Relaxed structures from a DFT study of an adatom of O on free-standing monolayer 2H-WTe2

They can include metastable forms and reference structures, such as a clean host or a free molecule. Learned potentials proposed many of the starting structures, and made any amorphous part.

A slab (OTe72W36, charge -2, net moment 2 μB), relaxed in r2SCAN+rVV10:
109
Lattice="21.2283 0 0 -10.6142 18.3843 0 0 0 20" pbc="T T F"
Te 7.033 2.059 8.086
Te 10.572 2.065 8.068
Te 5.26 5.115 8.13
Te 8.799 5.138 8.13
Te 12.347 5.139 8.067
Te 15.907 5.143 8.097
Te 0.015 8.148 8.146
Te -3.516 8.165 8.106
Te 7.05 8.216 8.13
Te 10.582 8.209 8.084
Te 14.159 8.192 8.114
Te -5.266 11.229 8.068
Te -1.738 11.223 8.148
Te 1.802 11.243 8.149
Te 12.414 11.227 8.076
Te -3.506 14.276 8.07
Te 0.022 14.292 8.11
Te 10.706 14.285 8.068
Te -8.78 17.298 8.069
Te -5.278 17.349 8.077
Te -1.778 17.354 8.118
Te 1.735 17.364 8.102
Te 3.474 2.007 8.225
Te 14.118 2.067 8.165
Te 17.637 2.052 8.192
Te -1.779 5.085 8.202
Te 1.736 5.062 8.169
Te 3.537 8.178 8.193
Te 5.334 11.295 8.172
Te 8.849 11.318 8.226
Te -7.053 14.292 8.22
Te 3.556 14.327 8.205
Te 5.276 17.412 8.194
Te -0.094 1.955 8.29
Te 7.108 14.433 8.294
Te 8.817 17.384 8.667
W 7.056 0.022 9.89
W 10.597 0.038 9.886
W 5.319 3.079 9.929
W 8.81 3.05 9.886
W 12.29 3.123 9.884
W 15.896 3.169 9.942
W 14.116 6.132 9.882
W 7.018 6.167 9.921
W 10.613 6.175 9.885
W 17.648 6.166 9.936
W -5.262 9.224 9.894
W -1.763 9.163 9.928
W 8.843 9.183 9.928
W 12.358 9.207 9.887
W 14.201 12.144 9.905
W -3.546 12.266 9.903
W 0.032 12.274 9.931
W 10.768 12.301 9.936
W -5.18 15.343 9.906
W -1.769 15.274 9.898
W 1.721 15.345 9.941
W -7.031 18.239 9.937
W 3.44 18.363 9.945
W 1.682 3.066 10.005
W 19.318 3.087 10.041
W 0.014 6.135 9.974
W 3.509 6.095 9.961
W 1.743 9.212 9.955
W 5.326 9.243 9.962
W 3.545 12.25 9.977
W 7.035 12.338 10.008
W 12.353 15.343 9.987
W 5.218 15.44 10.044
W 9.121 15.03 10.074
W -10.221 18.299 10.073
W 17.346 0.205 10.157
Te -6.985 14.252 11.644
Te 3.536 1.994 11.692
Te 7.071 2.046 11.713
Te 10.57 2.07 11.697
Te 14.065 2.101 11.667
Te 5.297 5.104 11.743
Te 8.828 5.123 11.661
Te 12.344 5.141 11.695
Te 15.853 5.191 11.734
Te -3.547 8.192 11.73
Te 3.535 8.178 11.726
Te 7.078 8.19 11.743
Te 10.615 8.182 11.712
Te 14.154 8.186 11.656
Te -5.263 11.218 11.73
Te -1.762 11.235 11.691
Te 12.453 11.176 11.735
Te 8.893 11.27 11.692
Te -3.497 14.276 11.731
Te -0.019 14.304 11.734
Te -5.217 17.341 11.737
Te -1.777 17.363 11.659
Te 1.667 17.388 11.737
O 7.794 17.979 11.743
Te -0.099 1.987 11.793
Te 1.751 5.094 11.795
Te -1.807 5.169 11.764
Te -0.006 8.181 11.759
Te 1.762 11.242 11.76
Te 5.314 11.264 11.798
Te 3.471 14.308 11.771
Te 7.079 14.421 11.795
Te 17.523 2.25 11.887
Te 10.825 14.124 11.933
Te 9.447 17.02 11.912
Te -8.583 17.277 11.931
Te 5.05 17.414 11.889

A slab (OTe72W36, charge -2, net moment 2 μB), relaxed in HSE06:
109
Lattice="21.1208 0 0 -10.5604 18.2912 0 0 0 20" pbc="T T F"
Te 6.995 2.046 8.086
Te 10.516 2.053 8.074
Te 5.231 5.085 8.131
Te 8.753 5.109 8.149
Te 12.282 5.11 8.075
Te 15.821 5.117 8.103
Te -3.501 8.119 8.108
Te 0.012 8.102 8.148
Te 14.085 8.145 8.137
Te 7.013 8.17 8.131
Te 10.526 8.162 8.087
Te -5.24 11.164 8.07
Te 1.79 11.182 8.147
Te 12.354 11.161 8.076
Te -3.489 14.199 8.069
Te 0.019 14.215 8.106
Te 10.657 14.205 8.076
Te -8.734 17.203 8.076
Te -5.249 17.254 8.075
Te -1.771 17.264 8.135
Te 1.719 17.274 8.101
Te 3.453 1.991 8.241
Te 17.537 2.041 8.201
Te 14.042 2.055 8.191
Te 1.723 5.033 8.167
Te -1.777 5.057 8.223
Te 3.517 8.131 8.207
Te -1.731 11.161 8.163
Te 5.304 11.233 8.166
Te 8.803 11.256 8.241
Te -7.013 14.211 8.23
Te 3.534 14.254 8.221
Te 5.242 17.327 8.2
Te -0.102 1.94 8.302
Te 7.07 14.362 8.301
Te 8.766 17.295 8.683
W 7.007 0.025 9.893
W 10.551 0.04 9.892
W 8.76 3.019 9.893
W 5.3 3.064 9.932
W 12.212 3.112 9.895
W 6.97 6.138 9.926
W 10.566 6.147 9.893
W 14.041 6.086 9.894
W 17.541 6.143 9.944
W -1.758 9.1 9.933
W 8.797 9.121 9.932
W -5.224 9.178 9.901
W 12.282 9.162 9.894
W 14.13 12.066 9.908
W -3.539 12.205 9.905
W 0.041 12.215 9.932
W 10.728 12.228 9.939
W -1.76 15.178 9.899
W -5.144 15.265 9.908
W 1.691 15.272 9.942
W -6.986 18.129 9.939
W 1.665 3.059 10.009
W 19.206 3.058 10.049
W 15.82 3.163 9.953
W 3.488 6.048 9.963
W 0.024 6.105 9.979
W 1.723 9.168 9.956
W 5.307 9.198 9.963
W 3.525 12.17 9.977
W 6.984 12.272 10.008
W 12.294 15.258 9.99
W 5.196 15.372 10.047
W 3.411 18.252 9.952
W 9.077 14.942 10.078
W -10.161 18.203 10.079
W 17.245 0.206 10.163
Te -6.944 14.171 11.638
Te -1.772 17.269 11.648
Te 3.515 1.977 11.681
Te 7.031 2.031 11.721
Te 10.511 2.054 11.708
Te 13.989 2.085 11.663
Te 5.266 5.074 11.748
Te 8.779 5.093 11.655
Te 12.276 5.113 11.709
Te 15.768 5.167 11.749
Te -3.53 8.15 11.742
Te 3.515 8.133 11.714
Te 7.039 8.145 11.748
Te 10.557 8.139 11.722
Te 14.08 8.143 11.65
Te 12.393 11.112 11.745
Te -5.236 11.157 11.736
Te -1.754 11.176 11.681
Te 8.846 11.21 11.681
Te -3.48 14.2 11.735
Te -0.022 14.226 11.74
Te -5.187 17.245 11.744
Te 1.65 17.295 11.747
Te -0.1 1.975 11.794
Te -1.802 5.141 11.758
Te 1.741 5.067 11.804
Te -0.008 8.137 11.764
Te 1.751 11.182 11.763
Te 5.283 11.202 11.802
Te 3.447 14.233 11.756
Te 7.04 14.342 11.794
O 7.751 17.881 11.754
Te 17.426 2.234 11.896
Te 10.775 14.044 11.931
Te 9.394 16.933 11.905
Te -8.535 17.181 11.931
Te 5.019 17.325 11.895

A slab (OTe72W36, charge -2), relaxed in HSE06:
109
Lattice="21.1208 0 0 -10.5604 18.2912 0 0 0 20" pbc="T T F"
Te -8.724 17.205 8.013
Te 6.987 2.036 8.071
Te 10.517 2.041 8.062
Te 5.214 5.069 8.119
Te 12.275 5.107 8.05
Te 15.811 5.14 8.096
Te -3.508 8.142 8.09
Te 0.013 8.106 8.147
Te 7.003 8.147 8.106
Te 10.52 8.158 8.069
Te -5.248 11.183 8.058
Te 1.793 11.183 8.122
Te 12.335 11.185 8.054
Te -3.476 14.2 8.057
Te 0.045 14.215 8.096
Te 10.601 14.253 8.126
Te -5.227 17.239 8.052
Te 1.751 17.268 8.076
Te 14.029 2.038 8.194
Te 17.512 2.085 8.168
Te 1.713 5.017 8.156
Te -1.782 5.102 8.19
Te 8.744 5.096 8.171
Te 3.51 8.12 8.232
Te 14.069 8.169 8.15
Te -1.723 11.176 8.188
Te 5.295 11.213 8.15
Te 7.089 14.309 8.193
Te -1.75 17.257 8.168
Te 5.317 17.329 8.208
Te -0.153 1.962 8.325
Te 3.438 1.954 8.283
Te 8.788 11.239 8.261
Te -7.025 14.228 8.264
Te 3.594 14.27 8.299
Te 8.838 17.373 8.681
W 6.991 0.031 9.892
W 10.614 0.042 9.892
W 8.756 2.976 9.889
W 5.322 3.067 9.93
W 12.193 3.119 9.886
W 15.798 3.17 9.936
W 6.932 6.141 9.922
W 14.015 6.083 9.881
W 10.586 6.153 9.885
W 17.546 6.175 9.931
W -1.765 9.092 9.93
W 8.779 9.071 9.923
W -5.214 9.206 9.894
W 12.24 9.2 9.887
W 14.112 12.046 9.905
W -3.559 12.228 9.905
W 0.088 12.231 9.935
W 10.721 12.238 9.932
W -1.738 15.138 9.902
W -5.105 15.278 9.908
W 1.683 15.31 9.944
W -6.976 18.024 9.933
W 3.437 18.209 9.944
W 1.622 3.075 10.016
W 19.132 3.131 10.027
W 3.477 6.012 9.965
W 0.025 6.108 9.975
W 1.706 9.197 9.956
W 5.337 9.196 9.958
W 3.527 12.114 9.976
W 6.946 12.303 9.997
W 12.262 15.328 9.993
W 8.908 14.989 10.071
W 5.412 15.344 10.057
W -10.036 18.224 10.067
W 17.304 0.255 10.151
Te 3.502 1.935 11.637
Te 13.982 2.07 11.635
Te 8.773 5.083 11.622
Te 14.063 8.162 11.618
Te 8.828 11.192 11.64
Te -6.958 14.184 11.605
Te -1.75 17.265 11.617
Te -0.185 1.981 11.747
Te 7.026 2.022 11.733
Te 10.516 2.049 11.711
Te 12.273 5.11 11.712
Te 15.759 5.188 11.726
Te 3.511 8.124 11.688
Te 10.551 8.134 11.722
Te -3.541 8.166 11.744
Te -5.246 11.171 11.741
Te -1.748 11.186 11.657
Te -3.47 14.199 11.75
Te 3.513 14.248 11.688
O 7.818 17.98 11.744
Te 1.726 5.056 11.821
Te 5.253 5.058 11.759
Te -1.814 5.178 11.762
Te -0.01 8.139 11.76
Te 7.034 8.124 11.761
Te 12.369 11.135 11.755
Te 1.756 11.183 11.79
Te 5.281 11.181 11.806
Te 0.005 14.226 11.757
Te -5.167 17.232 11.762
Te 1.689 17.296 11.77
Te 17.397 2.28 11.887
Te 10.708 14.088 11.874
Te 7.068 14.262 11.892
Te 9.454 17.006 11.856
Te 5.102 17.335 11.879
Te -8.504 17.185 11.987

A slab (OTe72W36, charge -2), relaxed in HSE06:
109
Lattice="21.1208 0 0 -10.5604 18.2912 0 0 0 20" pbc="T T F"
Te 6.995 2.047 8.087
Te 10.517 2.052 8.079
Te 5.231 5.085 8.132
Te 12.282 5.109 8.078
Te 15.82 5.118 8.107
Te -3.502 8.119 8.11
Te 0.01 8.103 8.148
Te 14.084 8.144 8.139
Te 7.012 8.169 8.132
Te 10.526 8.16 8.088
Te -5.242 11.164 8.072
Te 1.789 11.182 8.147
Te 12.354 11.159 8.077
Te -3.489 14.199 8.07
Te 0.019 14.216 8.108
Te 10.658 14.206 8.078
Te -8.735 17.202 8.077
Te -5.248 17.255 8.076
Te -1.771 17.264 8.137
Te 1.721 17.275 8.103
Te 3.452 1.992 8.243
Te 17.533 2.042 8.203
Te 14.041 2.056 8.193
Te 1.721 5.034 8.168
Te -1.779 5.058 8.223
Te 8.754 5.108 8.151
Te 3.515 8.132 8.205
Te -1.733 11.161 8.163
Te 5.303 11.234 8.166
Te 8.801 11.256 8.242
Te -7.012 14.21 8.229
Te 3.533 14.255 8.22
Te 5.243 17.33 8.205
Te -0.107 1.942 8.303
Te 7.069 14.364 8.299
Te 8.766 17.297 8.684
W 7.007 0.026 9.895
W 10.552 0.038 9.895
W 8.759 3.019 9.895
W 5.3 3.064 9.933
W 12.214 3.112 9.9
W 6.97 6.137 9.926
W 10.566 6.146 9.896
W 14.04 6.087 9.898
W 17.541 6.143 9.947
W -1.759 9.102 9.934
W 8.796 9.12 9.932
W -5.226 9.178 9.903
W 12.281 9.161 9.896
W 14.128 12.067 9.909
W -3.539 12.206 9.906
W 0.039 12.215 9.932
W 10.726 12.227 9.939
W -1.761 15.179 9.901
W -5.146 15.264 9.908
W 1.692 15.272 9.944
W -6.986 18.129 9.94
W 1.661 3.06 10.01
W 15.816 3.164 9.957
W 0.021 6.107 9.979
W 3.487 6.05 9.963
W 1.722 9.167 9.956
W 5.304 9.197 9.962
W 3.524 12.171 9.977
W 6.982 12.275 10.008
W 12.298 15.257 9.99
W 5.195 15.37 10.048
W 3.409 18.255 9.956
W 19.203 3.062 10.05
W 9.075 14.942 10.077
W -10.16 18.205 10.079
W 17.25 0.206 10.166
Te -6.943 14.171 11.64
Te 3.513 1.977 11.68
Te 7.029 2.031 11.724
Te 10.51 2.054 11.71
Te 13.989 2.085 11.669
Te 5.265 5.074 11.748
Te 8.778 5.093 11.657
Te 12.276 5.113 11.713
Te 3.514 8.134 11.715
Te 7.038 8.145 11.747
Te 10.555 8.139 11.724
Te 14.079 8.144 11.653
Te -3.531 8.151 11.744
Te 12.391 11.112 11.745
Te -5.238 11.159 11.737
Te -1.755 11.176 11.683
Te 8.844 11.211 11.68
Te -3.481 14.2 11.736
Te -0.023 14.226 11.74
Te -5.187 17.246 11.744
Te -1.773 17.269 11.65
Te -0.104 1.976 11.795
Te -1.803 5.144 11.761
Te 1.74 5.069 11.803
Te 15.768 5.168 11.752
Te -0.008 8.138 11.764
Te 1.75 11.182 11.762
Te 5.282 11.202 11.801
Te 3.447 14.233 11.758
Te 7.04 14.344 11.796
Te 1.651 17.294 11.751
O 7.752 17.884 11.754
Te 17.425 2.234 11.898
Te 10.776 14.045 11.928
Te 9.395 16.934 11.9
Te -8.534 17.179 11.93
Te 5.022 17.325 11.895

A slab (OTe72W36), relaxed in r2SCAN+rVV10:
109
Lattice="21.2283 0 0 -10.6142 18.3843 0 0 0 20" pbc="T T F"
Te 3.562 2.04 8.201
Te 7.086 2.042 8.192
Te 10.61 2.042 8.193
Te 14.134 2.039 8.202
Te 0.095 2.097 8.155
Te 17.602 2.098 8.156
Te -1.767 5.098 8.169
Te 1.778 5.128 8.202
Te 5.311 5.109 8.2
Te 8.848 5.108 8.196
Te 12.384 5.108 8.2
Te 15.917 5.128 8.203
Te -3.534 8.165 8.208
Te 0 8.165 8.208
Te 3.542 8.178 8.193
Te 7.078 8.171 8.195
Te 10.616 8.17 8.196
Te 14.153 8.177 8.194
Te -5.302 11.236 8.199
Te -1.767 11.235 8.196
Te 1.768 11.236 8.199
Te 5.303 11.23 8.192
Te 8.847 11.232 8.198
Te 12.391 11.229 8.191
Te -7.077 14.303 8.205
Te -3.535 14.298 8.195
Te 0.001 14.298 8.196
Te 3.544 14.304 8.206
Te 7.064 14.284 8.198
Te 10.631 14.283 8.198
Te 8.849 17.259 8.154
Te -8.85 17.369 8.165
Te -5.31 17.365 8.205
Te -1.766 17.36 8.199
Te 1.777 17.365 8.206
Te 5.319 17.37 8.168
W 7.083 0.006 9.996
W 10.613 0.006 9.997
O 19.464 1.022 10.001
W -1.766 3.097 10.002
W 1.822 3.094 10
W 5.328 3.061 9.997
W 8.847 3.064 9.996
W 12.368 3.062 9.998
W 15.874 3.094 10.001
W -3.511 6.11 10.001
W -0.023 6.11 10.001
W 3.546 6.146 9.998
W 7.081 6.131 9.995
W 10.614 6.13 9.996
W 14.148 6.145 9.999
W -1.767 9.198 9.999
W 1.778 9.194 9.998
W 5.309 9.193 9.995
W 8.847 9.19 9.994
W 12.385 9.193 9.996
W 15.917 9.193 9.998
W 7.067 12.243 9.995
W 10.628 12.243 9.995
W -3.532 12.259 9.997
W -0.001 12.258 9.997
W 3.543 12.251 9.996
W 14.151 12.25 9.996
W -5.299 15.317 9.996
W -1.767 15.316 9.996
W 1.766 15.318 9.997
W 8.848 15.262 9.997
W -8.846 15.352 9.996
W 5.314 15.352 9.997
W -10.582 18.368 9.999
W -7.102 18.372 9.997
W 3.569 18.372 9.999
W 7.052 18.369 10
Te 3.564 2.039 11.795
Te 7.086 2.042 11.801
Te 10.608 2.042 11.801
Te 14.132 2.039 11.797
Te 0.096 2.096 11.846
Te 17.601 2.096 11.846
Te -1.766 5.099 11.834
Te 1.78 5.129 11.797
Te 5.313 5.109 11.793
Te 8.847 5.108 11.795
Te 12.381 5.109 11.795
Te 15.915 5.129 11.798
Te -3.535 8.167 11.791
Te 0.001 8.167 11.79
Te 3.544 8.179 11.801
Te 7.079 8.172 11.794
Te 10.615 8.171 11.794
Te 14.15 8.179 11.801
Te -5.303 11.237 11.795
Te -1.767 11.237 11.799
Te 1.769 11.237 11.795
Te 5.304 11.23 11.799
Te 8.847 11.232 11.791
Te 12.39 11.23 11.799
Te -7.077 14.302 11.787
Te -3.535 14.299 11.798
Te 0.001 14.299 11.798
Te 3.544 14.303 11.788
Te 7.064 14.282 11.794
Te 10.632 14.281 11.793
Te 8.849 17.255 11.844
Te -8.848 17.367 11.83
Te -5.309 17.364 11.787
Te -1.767 17.36 11.794
Te 1.776 17.364 11.789
Te 5.318 17.367 11.83

A slab (OTe72W36), relaxed in HSE06:
109
Lattice="21.1208 0 0 -10.5604 18.2912 0 0 0 20" pbc="T T F"
Te 3.542 2.028 8.204
Te 7.049 2.031 8.196
Te 10.554 2.031 8.196
Te 14.06 2.028 8.205
Te 0.089 2.084 8.166
Te 17.514 2.084 8.166
Te -1.759 5.076 8.168
Te 1.767 5.102 8.205
Te 5.283 5.082 8.205
Te 8.802 5.081 8.202
Te 12.321 5.082 8.206
Te 15.835 5.102 8.205
Te -3.518 8.125 8.212
Te 0 8.125 8.212
Te 3.523 8.137 8.197
Te 7.041 8.129 8.2
Te 10.562 8.129 8.2
Te 14.08 8.137 8.197
Te -5.276 11.179 8.203
Te -1.759 11.179 8.2
Te 1.758 11.179 8.204
Te 5.276 11.172 8.194
Te 8.801 11.176 8.204
Te 12.327 11.172 8.195
Te -7.042 14.23 8.21
Te -3.518 14.226 8.199
Te 0 14.226 8.198
Te 3.525 14.23 8.211
Te 7.026 14.21 8.202
Te 10.577 14.21 8.201
Te 8.802 17.174 8.165
Te -8.804 17.278 8.165
Te -5.284 17.277 8.21
Te -1.759 17.272 8.204
Te 1.766 17.277 8.211
Te 5.286 17.279 8.166
W 7.045 0.007 9.998
W 10.558 0.007 9.998
O 19.362 1.016 10
W 5.3 3.044 9.998
W 8.802 3.047 9.998
W 12.303 3.043 9.999
W -1.759 3.09 10.001
W 1.813 3.079 10
W 15.789 3.079 10
W -3.494 6.079 10.001
W -0.025 6.079 10.001
W 3.526 6.115 9.999
W 7.043 6.099 9.997
W 10.56 6.099 9.998
W 14.078 6.115 10
W 1.768 9.146 9.999
W 5.281 9.147 9.997
W 8.802 9.142 9.997
W 12.322 9.146 9.998
W 15.834 9.147 9.999
W -1.759 9.153 10
W -3.516 12.197 9.999
W -0.002 12.197 9.999
W 3.525 12.187 9.998
W 7.027 12.182 9.997
W 10.576 12.182 9.997
W 14.078 12.187 9.998
W -5.272 15.24 9.998
W -1.759 15.238 9.998
W 1.754 15.239 9.998
W 8.802 15.181 9.998
W -8.803 15.275 9.998
W 5.285 15.275 9.998
W -10.523 18.271 9.999
W -7.068 18.277 9.999
W 3.551 18.278 9.999
W 7.005 18.27 10
Te 3.544 2.027 11.794
Te 7.05 2.031 11.8
Te 10.553 2.031 11.801
Te 14.059 2.028 11.794
Te 0.09 2.083 11.835
Te 17.514 2.083 11.834
Te -1.759 5.076 11.834
Te 1.769 5.102 11.795
Te 5.284 5.082 11.792
Te 8.801 5.082 11.794
Te 12.319 5.082 11.792
Te 15.834 5.102 11.796
Te -3.518 8.126 11.788
Te 0.001 8.126 11.788
Te 3.525 8.138 11.8
Te 7.042 8.13 11.793
Te 10.561 8.13 11.794
Te 14.078 8.138 11.801
Te -5.277 11.18 11.794
Te -1.759 11.18 11.798
Te 1.759 11.18 11.793
Te 5.277 11.172 11.8
Te 8.802 11.176 11.789
Te 12.326 11.172 11.799
Te -7.043 14.23 11.785
Te -3.518 14.226 11.798
Te 0 14.226 11.798
Te 3.525 14.23 11.785
Te 7.027 14.209 11.793
Te 10.576 14.209 11.793
Te 8.802 17.172 11.832
Te -8.803 17.277 11.832
Te -5.283 17.276 11.787
Te -1.759 17.272 11.793
Te 1.765 17.276 11.786
Te 5.286 17.277 11.832

A slab (OTe72W36, charge +2), relaxed in HSE06:
109
Lattice="21.1208 0 0 -10.5604 18.2912 0 0 0 20" pbc="T T F"
Te 10.536 2.048 8.072
Te 14.058 2.046 8.076
Te 17.592 2.063 8.113
Te -1.767 5.083 8.123
Te 5.269 5.077 8.144
Te 8.775 5.094 8.101
Te 12.288 5.098 8.079
Te 15.814 5.104 8.074
Te -3.509 8.137 8.085
Te 0.015 8.116 8.114
Te 3.523 8.117 8.13
Te 7.032 8.132 8.139
Te 14.06 8.141 8.072
Te 10.541 8.154 8.127
Te -5.284 11.176 8.121
Te -1.743 11.17 8.08
Te 1.772 11.165 8.12
Te -7 14.233 8.077
Te 0.013 14.21 8.083
Te 3.536 14.227 8.127
Te 7.042 14.236 8.127
Te -5.252 17.249 8.128
Te -1.742 17.273 8.071
Te 1.739 17.271 8.073
Te 5.251 17.27 8.106
Te -0.017 2.01 8.176
Te 3.494 2.009 8.186
Te 6.996 2.03 8.192
Te 1.765 5.015 8.242
Te 5.304 11.183 8.158
Te 8.813 11.219 8.177
Te 12.313 11.214 8.152
Te -3.526 14.244 8.192
Te 10.577 14.292 8.264
Te 8.795 17.284 8.289
Te -8.801 17.302 8.61
W 10.553 0.016 9.877
W 14.036 0.004 9.875
W 17.478 0.057 9.939
W 8.821 3.074 9.906
W 12.296 3.06 9.872
W 15.811 3.08 9.881
W -0.041 6.116 9.941
W 7.039 6.091 9.936
W 10.541 6.1 9.899
W 14.05 6.117 9.875
W 17.569 6.114 9.885
W 1.763 9.134 9.925
W 5.272 9.134 9.94
W 15.829 9.111 9.883
W -1.748 9.157 9.898
W 8.782 9.163 9.939
W 12.338 9.158 9.912
W -3.484 12.145 9.906
W -7.029 12.25 9.934
W -0.006 12.189 9.901
W 3.516 12.195 9.923
W 1.748 15.248 9.891
W 5.304 15.246 9.937
W -1.687 15.275 9.903
W -3.477 18.207 9.923
W 1.722 2.943 10.048
W 5.203 3.079 9.979
W 19.339 3.07 9.953
W 3.56 6.118 9.961
W 10.585 12.213 9.99
W 7.05 12.255 9.966
W -5.348 15.247 9.991
W 8.686 15.187 10.041
W 3.816 0.08 10.053
W -8.602 14.939 10.084
W 20.88 0.236 10.198
O -9.916 17.606 11.62
Te 7.059 2.027 11.679
Te 10.567 2.04 11.692
Te 14.045 2.05 11.669
Te 17.519 2.096 11.725
Te -1.824 5.137 11.724
Te 1.751 5.104 11.727
Te 8.809 5.084 11.724
Te 12.308 5.082 11.681
Te 15.8 5.106 11.68
Te -3.521 8.134 11.687
Te -0.011 8.147 11.728
Te 7.035 8.127 11.738
Te 10.563 8.123 11.705
Te 14.083 8.114 11.703
Te -5.249 11.121 11.685
Te -1.738 11.163 11.721
Te 1.752 11.178 11.712
Te 5.269 11.176 11.728
Te 12.352 11.154 11.736
Te -3.451 14.205 11.674
Te 0.025 14.214 11.71
Te 3.494 14.237 11.704
Te -1.681 17.273 11.724
Te 1.738 17.285 11.683
Te 5.172 17.298 11.72
Te 5.295 5.104 11.774
Te 3.511 8.146 11.755
Te 8.795 11.18 11.755
Te 6.95 14.206 11.839
Te 10.551 14.257 11.833
Te 8.516 17.294 11.813
Te 3.534 2.054 11.87
Te -0.118 2.234 11.929
Te -6.876 14.035 11.928
Te -8.133 16.944 11.891
Te -5.052 17.244 11.864

A slab (OTe72W36, charge +2), relaxed in HSE06:
109
Lattice="21.1208 0 0 -10.5604 18.2912 0 0 0 20" pbc="T T F"
Te 0.012 2.065 7.42
Te 17.595 2.064 7.413
Te 7.016 14.209 7.423
Te 10.585 14.207 7.413
Te -8.767 17.269 7.421
Te 5.253 17.263 7.423
Te 3.512 2.028 7.514
Te 7.044 2.035 7.482
Te 10.555 2.03 7.482
Te 14.082 2.029 7.501
Te -1.76 5.075 7.515
Te 1.769 5.094 7.469
Te 5.284 5.083 7.483
Te 8.794 5.077 7.483
Te 12.314 5.085 7.484
Te 15.836 5.084 7.479
Te -3.522 8.137 7.477
Te 0 8.133 7.482
Te 3.512 8.127 7.487
Te 7.036 8.126 7.482
Te 10.561 8.122 7.483
Te 14.08 8.129 7.487
Te -5.275 11.173 7.477
Te -1.765 11.175 7.49
Te 1.753 11.177 7.482
Te 5.276 11.167 7.481
Te 8.798 11.18 7.5
Te 12.321 11.172 7.48
Te -7.045 14.23 7.514
Te -3.517 14.225 7.482
Te -0.004 14.221 7.482
Te 3.516 14.225 7.503
Te -5.264 17.277 7.469
Te -1.766 17.27 7.488
Te 1.748 17.278 7.481
Te 8.802 17.276 7.576
W 0.145 0.085 9.245
W 17.453 0.096 9.244
W 8.809 15.067 9.244
W 7.037 0.006 9.285
W 10.551 -0.001 9.285
W 8.805 3.049 9.286
W 15.881 3.042 9.273
W 19.36 2.976 9.267
W 1.71 3.075 9.275
W 5.295 3.057 9.283
W 12.309 3.057 9.282
W 0.028 6.105 9.282
W 3.523 6.092 9.285
W 7.043 6.102 9.286
W 10.548 6.09 9.286
W 14.081 6.092 9.284
W 17.576 6.117 9.281
W -5.28 9.146 9.285
W -1.761 9.138 9.286
W 5.274 9.139 9.285
W 8.801 9.132 9.282
W 12.317 9.148 9.284
W 1.754 9.154 9.286
W -3.527 12.197 9.286
W -0.004 12.192 9.286
W 3.522 12.174 9.283
W 7.019 12.233 9.274
W 10.573 12.233 9.273
W 14.085 12.164 9.281
W -1.756 15.234 9.286
W -5.26 15.264 9.282
W 1.744 15.255 9.283
W 5.316 15.263 9.271
W 12.258 15.278 9.267
W -7.042 18.235 9.275
W 3.542 18.252 9.274
Te 8.796 17.272 10.775
Te 3.505 2.024 11.042
Te -1.76 5.061 11.04
Te -7.058 14.237 11.041
Te 0.004 2.038 11.108
Te 7.041 2.035 11.088
Te 10.559 2.03 11.088
Te 14.09 2.025 11.054
Te 17.603 2.036 11.114
Te 1.765 5.084 11.093
Te 5.282 5.081 11.088
Te 8.795 5.078 11.09
Te 12.316 5.082 11.086
Te 15.84 5.074 11.082
Te -3.522 8.132 11.092
Te 0 8.128 11.089
Te 3.513 8.127 11.084
Te 7.037 8.13 11.088
Te 10.56 8.125 11.086
Te 14.079 8.129 11.083
Te -5.279 11.175 11.092
Te -1.766 11.175 11.083
Te 1.757 11.179 11.09
Te 5.284 11.176 11.082
Te 8.798 11.189 11.054
Te 12.314 11.181 11.081
Te -3.522 14.227 11.089
Te -0.001 14.223 11.089
Te 3.528 14.231 11.055
Te 7.037 14.229 11.107
Te 10.565 14.228 11.114
Te -8.794 17.276 11.107
Te -5.275 17.278 11.094
Te -1.766 17.271 11.084
Te 1.759 17.28 11.082
Te 5.28 17.271 11.107
O 8.764 17.251 12.587
